Relaxed point defects in Ag4BeGe2S7 (Cc)

Each is one defect in a periodic cell, named by the atoms that it adds and removes. Nearby atoms may have rearranged, and its site needn't be the most stable one. Unless it was free, the lattice is the bulk crystal's, which may come from another functional.

Ge in place of one S atom (Ag24Be6Ge13S41, charge -2), loosely relaxed in r2SCAN:
84
Lattice="-0.7692 0 10.2696 8.6818 -9.8318 0.0386 8.6818 9.8318 0.0386" pbc="T T T"
Ag 8.666 -2.271 0.055
S 11.628 -5.45 0.437
S 2.956 -2.193 0.374
S 11.675 1.094 0.369
Ag 3.891 -4.441 0.993
Ag 12.518 -1.191 1.048
Ag 3.858 2.151 1.144
S 6.768 -7.419 1.357
S 6.783 -0.871 1.43
S 6.711 5.681 1.366
Be 7.307 -5.326 1.681
Be 7.322 1.25 1.696
Be 7.29 7.737 1.664
S 1.712 0.97 1.843
S 10.49 4.241 1.781
S 10.428 -2.252 1.866
Ge 2.201 -1.134 2.115
Ge 10.888 2.127 2.116
Ge 10.883 -4.368 2.163
S 5.718 -4.261 2.627
S 14.39 -1.002 2.641
S 5.742 2.294 2.727
S 9.014 7.687 2.925
S 9.006 -5.329 2.978
S 9.042 1.208 3.001
Ge 5.933 -2.053 3.111
Ge 14.609 1.209 3.087
Ge 5.935 4.503 3.111
S 12.582 -4.54 3.83
S 3.905 -1.245 3.771
S 12.582 2.001 3.763
Ag 9.524 5.316 3.827
Ag 9.383 -7.717 3.88
Ag 9.359 -1.2 3.899
Ag 4.613 -5.513 4.612
Ag 13.321 -2.231 4.679
Ag 4.639 1.054 4.84
S 7.244 -8.547 4.853
S 7.259 -2.049 4.934
S 7.344 4.694 4.86
Ag 8.255 8.785 5.06
Ag 8.293 -4.4 5.246
Ag 8.284 2.305 5.181
S 11.247 -1.118 5.53
S 2.524 2.176 5.479
S 11.307 5.523 5.54
Ag 12.117 1.162 6.175
Ag 3.447 -2.009 6.262
Ag 3.535 4.329 6.258
S 6.345 -5.751 6.439
S 6.507 0.915 6.505
S 6.368 7.453 6.493
Be 6.869 -7.784 6.815
Be 6.894 -1.132 6.836
S 1.288 -0.942 6.781
Be 6.953 5.394 6.841
S 10.097 2.362 6.948
S 10.117 -4.288 6.975
Ge 10.503 -2.168 7.29
Ge 1.883 1.133 7.337
Ge 10.543 4.47 7.29
S 5.335 -2.226 7.832
S 13.959 0.977 7.8
S 5.463 4.302 7.765
S 8.546 -7.79 8.047
S 8.648 -1.217 8.128
S 8.683 5.409 8.131
Ge 5.6 -4.462 8.151
Ge 14.224 -1.22 8.251
Ge 5.476 2.002 8.288
S 12.209 -2.046 8.931
Ag 9.071 1.193 8.934
S 12.247 4.567 8.907
Ag 9.131 7.86 8.907
Ag 9.06 -5.484 8.967
Ge 3.433 1.185 9.177
Ag 4.256 5.392 9.705
Ag 4.298 -1.037 9.78
Ag 12.955 2.263 9.816
S 6.929 -4.611 9.987
S 6.981 1.959 10.049
S 6.924 8.487 9.984
Ag 7.977 -8.823 10.258
Ag 7.88 4.312 10.304

Ge in place of one S atom (Ag24Be6Ge13S41, charge -1, atomic moments summing to 0.6 μB), relaxed in r2SCAN:
84
Lattice="-0.7692 0 10.2696 8.6818 -9.8318 0.0386 8.6818 9.8318 0.0386" pbc="T T T"
Ag 8.692 -2.257 0.046
Ag 8.67 4.322 0.051
S 11.65 -5.482 0.398
S 2.917 -2.196 0.35
S 11.661 1.092 0.379
Ag 3.893 -4.422 1.001
Ag 12.544 -1.172 1.055
Ag 3.83 2.135 1.196
S 6.761 -7.412 1.359
S 6.814 -0.871 1.422
S 6.733 5.687 1.375
Be 7.305 -5.333 1.683
Be 7.337 1.252 1.692
Be 7.292 7.754 1.674
S 10.472 -2.303 1.829
S 1.705 0.965 1.812
S 10.495 4.257 1.796
Ge 2.201 -1.138 2.113
Ge 10.899 2.142 2.125
Ge 10.908 -4.415 2.152
S 5.724 -4.263 2.632
S 14.399 -0.992 2.661
S 5.754 2.285 2.722
S 9.015 7.718 2.948
S 9.019 -5.34 2.965
S 9.045 1.217 2.995
Ge 5.951 -2.055 3.106
Ge 14.605 1.222 3.096
Ge 5.945 4.501 3.108
S 12.587 -4.55 3.821
S 3.918 -1.237 3.753
Ag 9.405 -1.191 3.839
S 12.583 2.015 3.779
Ag 9.485 5.338 3.819
Ag 9.391 -7.722 3.861
Ag 4.612 -5.501 4.62
Ag 13.319 -2.234 4.679
Ag 4.624 1.052 4.836
S 7.244 -8.495 4.86
S 7.299 -2.013 4.908
S 7.332 4.655 4.873
Ag 8.259 8.833 5.084
Ag 8.304 -4.369 5.22
Ag 8.277 2.274 5.195
S 11.248 -1.118 5.515
S 2.512 2.174 5.489
S 11.284 5.516 5.529
Ag 3.445 -2.025 6.223
Ag 12.116 1.152 6.172
Ag 3.527 4.339 6.234
S 6.335 -5.687 6.478
S 6.464 0.892 6.534
S 6.373 7.448 6.489
Be 6.854 -7.757 6.827
Be 6.936 -1.157 6.829
S 1.314 -0.935 6.808
Be 6.939 5.387 6.842
S 10.094 2.352 6.945
S 10.115 -4.28 6.96
Ge 10.516 -2.164 7.28
Ge 1.846 1.153 7.346
Ge 10.517 4.464 7.273
S 5.345 -2.267 7.774
S 13.957 0.987 7.798
S 5.426 4.294 7.776
S 8.535 -7.767 8.064
S 8.66 -1.209 8.12
S 8.662 5.393 8.13
Ge 5.562 -4.477 8.199
Ge 14.221 -1.214 8.241
Ge 5.493 2.034 8.291
S 12.208 -2.033 8.929
Ag 9.08 1.196 8.934
S 12.225 4.554 8.919
Ag 9.08 7.836 8.887
Ag 9.058 -5.44 8.951
Ge 3.44 1.104 9.192
Ag 4.271 5.441 9.74
Ag 12.947 2.236 9.821
Ag 4.319 -1.199 9.855
S 6.928 -4.594 9.988
S 6.991 1.969 10.042
S 6.909 8.493 9.985
Ag 7.925 -8.817 10.264

Ge in place of one Ag atom (Ag23Be6Ge13S42, charge +3), relaxed in r2SCAN:
84
Lattice="-0.7692 0 10.2696 8.6818 -9.8318 0.0386 8.6818 9.8318 0.0386" pbc="T T T"
S 11.656 -5.475 0.367
S 2.86 -1.937 0.39
S 11.672 1.028 0.373
Ag 3.85 -4.229 0.957
Ag 3.827 2.086 0.957
S 6.706 -7.422 1.238
Ag 12.382 -1.256 1.158
S 6.78 5.671 1.336
S 6.786 -0.878 1.375
Be 7.172 -5.399 1.652
Be 7.307 1.205 1.675
S 10.535 4.276 1.749
Be 7.296 7.737 1.666
S 10.321 -2.427 1.955
S 1.625 1.068 1.972
Ge 10.92 2.156 2.074
Ge 11.059 -4.446 2.166
Ge 2.178 -1.192 2.304
S 5.688 -4.27 2.639
S 5.695 2.272 2.583
S 14.385 -1.018 2.658
Ge 14.574 1.188 2.935
S 9.039 1.257 2.934
S 8.972 7.72 3.049
S 9.052 -5.528 3.086
Ge 5.957 -2.062 3.078
Ge 6.004 4.464 3.053
Ge 9.438 -7.673 3.805
S 12.674 -4.531 3.799
S 3.915 -1.25 3.828
S 12.661 2.027 3.766
Ag 9.472 5.258 3.783
Ag 9.392 -1.037 3.91
Ag 4.647 1.119 4.623
S 7.484 -8.442 4.732
Ag 4.627 -5.506 4.662
Ag 13.31 -2.193 4.717
S 7.33 4.567 4.85
S 7.295 -1.977 4.879
Ag 8.312 2.214 5.192
Ag 8.151 8.712 5.237
Ag 8.184 -4.322 5.257
S 2.402 2.193 5.338
S 11.269 -1.055 5.513
S 11.254 5.467 5.507
Ag 12.15 -5.368 6.156
Ag 12.179 1.204 6.172
Ag 3.46 -2.162 6.25
S 6.353 -5.706 6.525
S 6.328 0.857 6.471
S 6.343 7.386 6.508
Be 6.911 -1.214 6.84
Be 6.918 5.312 6.808
Be 7.013 -7.686 6.935
S 10.091 -4.22 6.906
S 1.36 -0.98 6.86
S 10.102 2.299 6.946
Ge 10.522 -2.1 7.263
Ge 1.732 1.099 7.282
Ge 10.499 4.415 7.255
S 14.104 0.973 7.692
S 5.296 4.248 7.721
S 5.339 -2.288 7.806
S 8.64 -1.193 8.109
S 8.619 5.328 8.101
S 8.689 -7.641 8.195
Ge 5.527 -4.495 8.244
Ge 5.565 2.064 8.191
Ge 14.239 -1.225 8.26
S 3.488 1.254 8.804
S 12.203 -1.981 8.941
S 12.181 4.566 8.945
Ag 9.038 7.677 8.899
Ag 9.068 -5.133 8.97
Ag 9.069 1.201 8.953
Ag 12.851 2.182 9.599
Ag 4.286 5.512 9.749
Ag 4.289 -1.075 9.837
S 6.902 -4.612 10.033
S 6.911 1.939 9.973
S 6.937 8.531 10.005
Ag 7.828 -8.766 10.3
Ag 7.943 -2.261 10.283
Ag 7.933 4.258 10.302

Ge in place of one Ag atom (Ag23Be6Ge13S42, charge +1), loosely relaxed in r2SCAN:
84
Lattice="-0.7692 0 10.2696 8.6818 -9.8318 0.0386 8.6818 9.8318 0.0386" pbc="T T T"
Ag 8.642 -2.23 0.057
Ag 8.668 4.281 0.055
S 2.958 -2.113 0.338
S 11.626 1.084 0.386
S 11.736 -5.795 0.547
Ag 3.84 -4.397 1.013
Ge 3.886 1.8 1.034
Ag 12.558 -1.148 1.061
S 6.753 -7.403 1.374
S 6.752 -0.834 1.394
S 6.738 5.712 1.394
Be 7.29 -5.323 1.687
S 10.544 -2.457 1.705
Be 7.311 1.23 1.736
Be 7.293 7.786 1.684
S 1.731 1.023 1.813
S 10.46 4.253 1.809
Ge 2.209 -1.14 2.127
Ge 10.893 2.141 2.141
Ge 10.932 -4.535 2.226
S 5.703 -4.255 2.625
S 14.396 -0.983 2.675
S 5.755 2.364 2.759
S 8.989 -5.316 3.021
S 9.036 1.174 2.989
S 9.02 7.778 2.975
Ge 5.95 -2.062 3.099
Ge 14.587 1.228 3.11
Ge 5.964 4.578 3.156
Ag 9.497 -1.279 3.7
S 3.917 -1.226 3.755
S 12.573 2.028 3.799
Ag 9.49 5.384 3.824
Ag 9.326 -7.672 3.868
S 12.6 -4.506 3.874
Ag 4.643 -5.496 4.645
Ag 13.335 -2.147 4.722
Ag 4.655 1.051 4.723
S 7.24 -8.529 4.881
S 7.337 -1.944 4.864
S 7.349 4.681 4.914
Ag 8.33 2.313 5.153
Ag 8.205 8.781 5.174
Ag 8.278 -4.305 5.283
S 2.56 2.211 5.383
S 11.215 -1.121 5.527
S 11.279 5.48 5.542
Ag 3.514 -2.109 6.194
Ag 12.116 1.144 6.199
Ag 3.451 4.423 6.216
S 6.357 -5.691 6.513
S 6.432 0.88 6.495
S 6.357 7.423 6.537
Be 6.872 -7.766 6.836
Be 6.949 -1.207 6.839
S 1.383 -0.987 6.823
Be 6.949 5.38 6.876
S 10.073 -4.273 7.05
S 10.074 2.335 6.971
Ge 1.79 1.128 7.104
Ge 10.511 -2.148 7.313
Ge 10.521 4.442 7.298
S 5.363 -2.273 7.793
S 13.971 0.99 7.825
S 5.344 4.278 7.772
S 8.632 -7.775 8.055
S 8.649 -1.188 8.138
Ge 5.57 -4.486 8.231
Ge 5.564 2.073 8.177
S 8.657 5.385 8.156
Ge 14.218 -1.209 8.277
S 3.499 1.229 8.714
S 12.227 4.555 8.948
Ag 9.067 7.808 8.924
S 12.221 -2.08 8.953
Ag 9.025 1.224 8.972
Ag 9.142 -5.472 9.065
Ag 4.275 -1.003 9.807
Ag 12.918 2.227 9.845
Ag 4.216 5.388 9.824
S 6.968 -4.614 10.006
S 6.861 1.962 10.018
S 6.926 8.525 10.009
Ag 7.87 -8.754 10.273

Ge in place of one Ag atom (Ag23Be6Ge13S42, charge +2, atomic moments summing to 0.7 μB), loosely relaxed in r2SCAN:
84
Lattice="-0.7692 0 10.2696 8.6818 -9.8318 0.0386 8.6818 9.8318 0.0386" pbc="T T T"
Ag 8.642 -8.782 0.053
S 2.931 -2.136 0.348
S 11.633 -5.457 0.357
S 11.65 1.079 0.387
Ag 3.924 2.149 0.928
Ag 3.883 -4.404 1.009
Ag 12.479 -1.193 1.091
S 6.774 -7.444 1.382
S 6.766 -0.869 1.367
S 6.775 5.692 1.352
Be 7.269 -5.369 1.699
Be 7.299 1.212 1.68
Be 7.3 7.765 1.68
S 1.827 0.998 1.766
S 10.482 4.273 1.784
S 10.402 -2.351 1.871
Ge 10.986 -4.422 2.146
Ge 10.883 2.156 2.114
Ge 2.231 -1.188 2.166
S 5.708 2.286 2.615
S 5.725 -4.278 2.651
S 14.382 -1.007 2.673
S 9.06 -5.427 3.033
S 9.014 1.231 2.96
S 9.007 7.798 3.009
Ge 5.953 -2.063 3.075
Ge 14.557 1.194 3.088
Ge 5.979 4.49 3.064
Ge 9.408 -7.746 3.699
S 12.632 -4.53 3.785
S 3.913 -1.256 3.778
S 12.586 2.033 3.792
Ag 9.445 5.353 3.795
Ag 9.42 -1.115 3.862
Ag 4.61 1.102 4.636
Ag 4.621 -5.493 4.668
Ag 13.312 -2.208 4.709
S 7.292 -8.511 4.884
S 7.301 -1.967 4.868
S 7.313 4.605 4.859
Ag 8.214 -4.326 5.221
Ag 8.295 2.257 5.183
Ag 8.206 8.767 5.227
S 2.417 2.19 5.346
S 11.263 -1.074 5.517
S 11.241 5.469 5.514
Ag 12.138 -5.398 6.153
Ag 3.47 -2.141 6.197
Ag 12.16 1.176 6.209
S 6.352 -5.69 6.518
S 6.341 0.859 6.462
S 6.346 7.411 6.513
Be 6.912 -1.211 6.828
Be 6.905 5.334 6.821
Be 6.918 -7.724 6.897
S 10.081 -4.241 6.912
S 1.379 -0.974 6.876
S 10.079 2.304 6.943
Ge 1.757 1.125 7.233
Ge 10.506 -2.124 7.263
Ge 10.491 4.417 7.266
S 5.293 4.255 7.727
S 5.332 -2.28 7.786
S 14.025 0.998 7.804
S 8.644 -7.702 8.144
S 8.634 -1.196 8.105
S 8.616 5.348 8.103
Ge 5.535 -4.484 8.234
Ge 5.561 2.062 8.18
Ge 14.222 -1.215 8.266
S 3.5 1.256 8.805
Ag 9.044 -5.253 8.94
S 12.198 -2.014 8.93
S 12.194 4.547 8.929
Ag 9.042 7.716 8.929
Ag 9.061 1.197 8.955
Ag 4.266 -1.064 9.812
Ag 12.921 2.223 9.797
Ag 4.279 5.491 9.772
S 6.904 -4.614 10.028
S 6.902 1.948 9.977
S 6.926 8.527 10.006
Ag 7.928 -2.269 10.288
Ag 7.918 4.279 10.298

Ge in place of one Be atom (Ag24Be5Ge13S42, charge +2), loosely relaxed in r2SCAN:
84
Lattice="-0.7692 0 10.2696 8.6818 -9.8318 0.0386 8.6818 9.8318 0.0386" pbc="T T T"
Ag 8.682 -8.806 0.061
Ag 8.692 4.447 0.086
S 2.97 -2.202 0.349
S 11.638 -5.469 0.384
S 11.635 1.071 0.395
Ag 3.839 2.091 0.959
Ag 12.591 -1.171 1.078
Ag 12.506 5.364 1.077
S 6.747 -0.99 1.34
S 6.76 -7.436 1.384
S 6.739 5.711 1.359
Be 7.298 -5.382 1.726
Ge 7.305 1.169 1.719
Be 7.306 7.796 1.698
S 10.482 -2.308 1.774
S 1.793 0.974 1.792
S 10.427 4.239 1.884
Ge 10.875 -4.428 2.133
Ge 2.191 -1.144 2.081
Ge 11 2.168 2.142
S 5.681 -4.33 2.66
S 14.41 -1.002 2.702
S 5.606 2.301 2.693
S 9.015 -5.344 2.998
S 9.018 7.758 2.972
S 9.089 1.133 3.092
Ge 14.645 1.201 3.136
Ge 5.928 4.608 3.112
Ge 5.877 -2.155 3.155
Ag 9.436 -7.741 3.827
S 12.565 -4.545 3.816
Ag 9.469 -1.42 3.847
S 3.89 -1.283 3.754
S 12.606 2.013 3.816
Ag 9.435 5.417 3.897
Ag 4.62 -5.535 4.724
Ag 13.326 -2.235 4.71
Ag 4.543 0.928 4.782
S 7.309 -8.503 4.888
S 7.289 -1.938 4.873
S 7.294 4.604 4.88
Ag 8.288 -4.3 5.204
Ag 8.256 2.277 5.224
Ag 8.287 8.806 5.179
S 11.273 -1.066 5.496
S 2.568 2.23 5.495
S 11.271 5.493 5.55
Ag 3.477 -2.078 6.209
Ag 12.153 1.178 6.246
Ag 12.151 -5.355 6.255
S 6.381 -5.682 6.515
S 6.379 0.868 6.5
S 6.378 7.434 6.508
Be 6.921 -7.752 6.848
Be 6.924 5.385 6.847
Be 6.909 -1.235 6.851
S 1.394 -0.947 6.907
S 10.075 2.334 6.933
S 10.077 -4.213 6.964
Ge 1.782 1.166 7.222
Ge 10.537 -2.104 7.26
Ge 10.514 4.445 7.298
S 5.346 -2.299 7.79
S 14.022 1.006 7.816
S 5.339 4.302 7.802
S 8.633 -7.727 8.138
S 8.651 -1.162 8.08
Ge 5.49 2.095 8.14
S 8.639 5.377 8.126
Ge 5.536 -4.516 8.227
Ge 14.245 -1.196 8.257
S 12.208 -1.977 8.922
Ag 9.103 1.199 8.924
S 3.534 1.265 8.88
S 12.196 4.517 8.945
Ag 9.035 -5.32 8.965
Ag 9.063 7.778 8.959
Ag 4.21 -1.055 9.716
Ag 12.955 2.18 9.839
Ag 4.208 5.555 9.8
S 6.877 -4.636 10.028
S 6.977 2.045 9.967
S 6.921 8.515 10.007
Ag 8.145 -2.481 10.13

Ge in place of one Be atom (Ag24Be5Ge13S42, charge +1, atomic moments summing to 0.7 μB), loosely relaxed in r2SCAN:
84
Lattice="-0.7692 0 10.2696 8.6818 -9.8318 0.0386 8.6818 9.8318 0.0386" pbc="T T T"
Ag 8.702 -8.841 0.055
Ag 8.657 4.332 0.068
S 2.987 -2.216 0.336
S 11.658 -5.484 0.401
S 11.615 1.068 0.444
Ag 3.917 2.066 0.92
Ag 12.581 -1.177 1.079
Ag 12.482 5.336 1.094
S 6.788 -7.451 1.367
S 6.745 -1.013 1.378
S 6.736 5.684 1.371
Be 7.286 -5.387 1.72
Be 7.303 7.761 1.7
S 10.467 -2.305 1.754
S 1.841 0.958 1.766
Ge 7.448 1.202 1.771
S 10.401 4.19 1.872
Ge 10.88 -4.418 2.129
Ge 2.208 -1.165 2.074
Ge 10.985 2.126 2.232
S 5.669 -4.379 2.682
S 14.422 -0.995 2.693
S 5.597 2.328 2.739
S 9.019 -5.345 2.987
S 9.028 7.74 2.963
Ge 5.877 -2.186 3.13
Ge 14.679 1.206 3.138
Ge 5.891 4.584 3.117
S 9.264 1.089 3.342
Ag 9.454 -7.762 3.783
S 12.564 -4.428 3.797
S 3.874 -1.34 3.752
S 12.672 2.034 3.835
Ag 9.467 -1.502 3.86
Ag 9.44 5.38 3.869
Ag 13.362 -2.126 4.745
Ag 4.484 0.893 4.699
Ag 4.607 -5.517 4.785
S 7.332 -8.494 4.895
S 7.271 -1.964 4.864
S 7.277 4.659 4.873
Ag 8.309 -4.292 5.19
Ag 8.328 8.824 5.154
Ag 8.23 2.365 5.298
S 11.254 -1.068 5.516
S 2.552 2.225 5.476
S 11.243 5.497 5.56
Ag 12.082 -5.327 6.148
Ag 3.469 -2.09 6.233
Ag 12.148 1.179 6.237
S 6.342 0.862 6.376
S 6.399 -5.673 6.528
S 6.404 7.471 6.515
Be 6.898 -1.208 6.817
Be 6.903 5.405 6.838
Be 6.922 -7.748 6.859
S 1.393 -0.947 6.913
S 10.047 -4.203 6.993
S 10.083 2.331 6.981
Ge 1.796 1.167 7.221
Ge 10.519 -2.095 7.282
Ge 10.498 4.443 7.313
S 5.271 4.346 7.692
S 5.351 -2.273 7.802
S 14.014 1.017 7.833
Ge 5.508 2.134 8.013
S 8.638 -7.734 8.144
S 8.634 -1.122 8.07
S 8.613 5.367 8.138
Ge 5.546 -4.487 8.226
Ge 14.243 -1.187 8.264
S 3.549 1.291 8.806
S 12.214 -1.997 8.921
S 12.205 4.545 8.941
Ag 9.042 -5.337 8.992
Ag 9.079 1.206 8.993
Ag 9.063 7.77 8.966
Ag 4.214 -0.992 9.755
S 6.858 2.017 9.822
Ag 4.249 5.509 9.784
Ag 12.911 2.211 9.866
S 6.879 -4.615 10.034
S 6.916 8.495 10.013
Ag 8.104 -2.443 10.122
